Relaxed structures: P42/mnm GeO2(101) on P4bm Ba2TiSi2O8(100)

2 cells of GeO2(101) on 1 of Ba2TiSi2O8(100), with [10-1] along [001]; the film is strained by −1.9% and −3.0% in the plane and +1.8% along its normal. The learned potential PET-MAD placed the film on the substrate, for up to three pairs of terminations. DFT then relaxed up to 6 Å on each side of the interface, with the rest of the substrate held and the rest of the film rigid, and the same atoms of each slab alone.

The interface (10 Ba, 32 Ge, 104 O, 10 Si and 5 Ti atoms), relaxed in r2SCAN+rVV10:
161
Lattice="5.1564 0 0 0 8.5344 0 0 0 56" pbc="T T F"
O 2.986 4.751 7.135
Ba 5.014 3.492 7.875
Si 2.449 5.61 8.362
O 0.863 5.601 8.56
O 3.02 7.144 8.642
Ti 2.59 0.077 9.717
O 3.157 1.969 9.715
O 3.089 4.696 9.705
O 0.936 0.11 9.999
O 0.938 3.299 10.479
Si 2.534 3.327 10.479
Ba 0.015 5.88 10.966
O 3.285 7.959 11.333
O 3.176 3.444 11.981
Ba 0.011 1.587 12.282
Si 2.621 7.442 12.741
O 1.043 7.458 12.794
O 3.326 6.033 13.126
O 3.251 0 13.785
O 1.063 4.267 13.785
Ti 2.764 4.267 13.785
O 3.326 2.501 14.444
O 1.052 1.073 14.859
Si 2.644 1.093 14.878
Ba 5.144 7.056 15.263
O 3.326 4.926 15.551
O 3.326 0.659 16.286
Ba 5.144 2.789 16.574
O 1.052 5.341 16.979
Si 2.644 5.36 16.959
O 3.326 6.768 17.393
O 1.063 0 18.052
Ti 2.764 0 18.052
O 3.251 4.267 18.052
O 3.326 1.766 18.712
O 1.052 3.194 19.126
Si 2.644 3.174 19.145
Ba 5.144 5.745 19.531
O 3.326 7.875 19.819
O 3.326 3.608 20.554
Ba 5.144 1.478 20.841
Si 2.644 7.441 21.227
O 1.052 7.461 21.246
O 3.326 6.033 21.66
O 3.251 0 22.32
O 1.063 4.267 22.32
Ti 2.764 4.267 22.32
O 3.326 2.501 22.979
O 1.022 1.092 23.325
Si 2.603 1.103 23.356
Ba 5.151 6.962 23.76
O 3.27 5.019 24.123
O 3.239 0.574 24.775
Ba 5.117 2.586 25.284
O 0.957 5.185 25.446
Si 2.544 5.206 25.567
O 0.886 8.452 26.148
O 3.087 6.617 26.282
Ti 2.55 8.502 26.401
O 3.085 3.955 26.523
O 3.02 1.499 27.371
O 0.879 3.088 27.721
Si 2.458 2.985 27.823
Ba 5.087 5.447 27.907
O 3.143 3.756 29.075
O 1.456 0.983 30.087
O 4.052 1.402 30.107
O 1.395 5.475 30.099
O 4 5.995 30.153
Ge 2.884 4.562 30.724
Ge 0.293 2.128 30.933
Ge 2.866 0.413 31.015
Ge 0.277 6.52 31.078
O 4.405 3.647 31.537
O 1.789 3.184 31.553
O 1.807 7.504 31.681
O 4.382 7.931 31.708
O 2.992 5.313 32.561
O 3.006 1.109 32.683
O 0.427 1.502 32.652
O 0.424 5.759 32.688
Ge 1.883 2.417 33.344
Ge 4.439 4.451 33.312
Ge 4.489 0.199 33.393
Ge 1.938 6.616 33.359
O 3.356 3.213 34.11
O 0.764 3.64 34.101
O 3.374 7.467 34.13
O 0.804 7.895 34.133
O 1.957 1.527 35.05
O 4.536 5.319 35.046
O 1.977 5.764 35.043
O 4.545 1.066 35.057
Ge 0.857 0.218 35.806
Ge 3.436 2.351 35.807
Ge 0.857 4.485 35.806
Ge 3.436 6.618 35.807
O 4.907 3.196 36.563
O 2.326 3.641 36.562
O 4.907 7.464 36.563
O 2.326 7.908 36.562
O 0.932 1.061 37.501
O 3.508 1.505 37.5
O 0.932 5.328 37.501
O 3.508 5.772 37.5
Ge 2.4 0.218 38.257
Ge 4.979 2.351 38.258
Ge 2.4 4.485 38.257
Ge 4.979 6.618 38.258
O 1.294 3.196 39.014
O 3.87 3.641 39.013
O 1.294 7.464 39.014
O 3.87 7.908 39.013
O 2.475 1.061 39.952
O 5.052 1.505 39.951
O 2.475 5.328 39.952
O 5.052 5.772 39.951
Ge 3.943 0.218 40.708
Ge 1.366 2.351 40.709
Ge 3.943 4.485 40.708
Ge 1.366 6.618 40.709
O 2.837 3.196 41.465
O 0.256 3.641 41.464
O 2.837 7.464 41.465
O 0.256 7.908 41.464
O 4.019 1.061 42.403
O 1.438 1.505 42.402
O 4.019 5.328 42.403
O 1.438 5.772 42.402
Ge 0.33 0.218 43.159
Ge 2.909 2.351 43.16
Ge 0.33 4.485 43.159
Ge 2.909 6.618 43.16
O 4.382 3.185 43.916
O 1.804 3.65 43.916
O 4.382 7.452 43.916
O 1.804 7.917 43.916
O 0.4 1.067 44.845
O 2.978 1.5 44.847
O 0.4 5.335 44.845
O 2.978 5.767 44.847
Ge 1.865 0.255 45.615
Ge 4.445 2.312 45.614
Ge 1.865 4.522 45.615
Ge 4.445 6.579 45.614
O 0.77 3.201 46.302
O 3.348 3.633 46.303
O 0.77 7.469 46.302
O 3.348 7.901 46.303
O 1.957 1.049 47.355
O 4.536 1.52 47.356
O 1.957 5.316 47.355
O 4.536 5.788 47.356
Ge 3.452 0.005 48.013
Ge 0.872 2.56 48.013
Ge 3.452 4.272 48.013
Ge 0.872 6.828 48.013
O 2.316 3.141 48.868
O 4.896 3.694 48.868
O 2.316 7.408 48.868
O 4.896 7.962 48.868

The strained slab of P42/mnm GeO2(101) alone (32 Ge and 64 O atoms), relaxed in r2SCAN+rVV10:
96
Lattice="5.1564 0 0 0 8.5344 0 0 0 32" pbc="T T F"
O 1.438 1.017 6.624
O 4.017 1.575 6.624
O 1.438 5.286 6.623
O 4.016 5.842 6.624
Ge 2.887 0.438 7.47
Ge 0.31 2.156 7.469
Ge 2.887 4.704 7.469
Ge 0.309 6.424 7.468
O 1.81 3.195 8.123
O 4.389 3.666 8.121
O 1.811 7.462 8.122
O 4.388 7.932 8.123
O 2.993 1.082 9.178
O 0.415 1.512 9.177
O 2.993 5.349 9.176
O 0.414 5.78 9.176
Ge 4.474 0.193 9.868
Ge 1.896 2.401 9.869
Ge 4.474 4.46 9.867
Ge 1.896 6.668 9.868
O 3.365 3.214 10.634
O 0.786 3.647 10.634
O 3.365 7.481 10.634
O 0.787 7.915 10.633
O 4.539 1.068 11.566
O 1.961 1.527 11.566
O 4.539 5.335 11.565
O 1.96 5.795 11.566
Ge 0.854 0.23 12.323
Ge 3.433 2.364 12.324
Ge 0.854 4.498 12.323
Ge 3.433 6.631 12.324
O 4.904 3.209 13.08
O 2.323 3.654 13.079
O 4.904 7.476 13.08
O 2.323 7.921 13.079
O 0.929 1.074 14.017
O 3.506 1.517 14.017
O 0.929 5.341 14.017
O 3.506 5.785 14.017
Ge 2.397 0.23 14.774
Ge 4.976 2.364 14.775
Ge 2.397 4.498 14.774
Ge 4.976 6.631 14.775
O 1.291 3.209 15.531
O 3.867 3.654 15.53
O 1.291 7.476 15.531
O 3.867 7.921 15.53
O 2.473 1.074 16.468
O 5.049 1.517 16.468
O 2.473 5.341 16.468
O 5.049 5.785 16.468
Ge 3.941 0.23 17.225
Ge 1.363 2.364 17.226
Ge 3.941 4.498 17.225
Ge 1.363 6.631 17.226
O 2.834 3.209 17.982
O 0.254 3.654 17.981
O 2.834 7.476 17.982
O 0.254 7.921 17.981
O 4.016 1.074 18.919
O 1.436 1.517 18.919
O 4.016 5.341 18.919
O 1.436 5.785 18.919
Ge 0.328 0.23 19.676
Ge 2.906 2.364 19.677
Ge 0.328 4.498 19.676
Ge 2.906 6.631 19.677
O 4.379 3.198 20.432
O 1.801 3.663 20.432
O 4.379 7.465 20.432
O 1.801 7.93 20.432
O 0.397 1.08 21.361
O 2.975 1.513 21.363
O 0.397 5.347 21.361
O 2.975 5.78 21.363
Ge 1.862 0.268 22.132
Ge 4.442 2.325 22.131
Ge 1.862 4.535 22.132
Ge 4.442 6.592 22.131
O 0.767 3.214 22.818
O 3.345 3.646 22.819
O 0.767 7.481 22.818
O 3.345 7.913 22.819
O 1.954 1.062 23.872
O 4.533 1.533 23.873
O 1.954 5.329 23.872
O 4.533 5.8 23.873
Ge 3.449 0.018 24.529
Ge 0.869 2.573 24.529
Ge 3.449 4.285 24.529
Ge 0.869 6.84 24.529
O 2.313 3.154 25.384
O 4.893 3.707 25.385
O 2.313 7.421 25.384
O 4.893 7.974 25.385
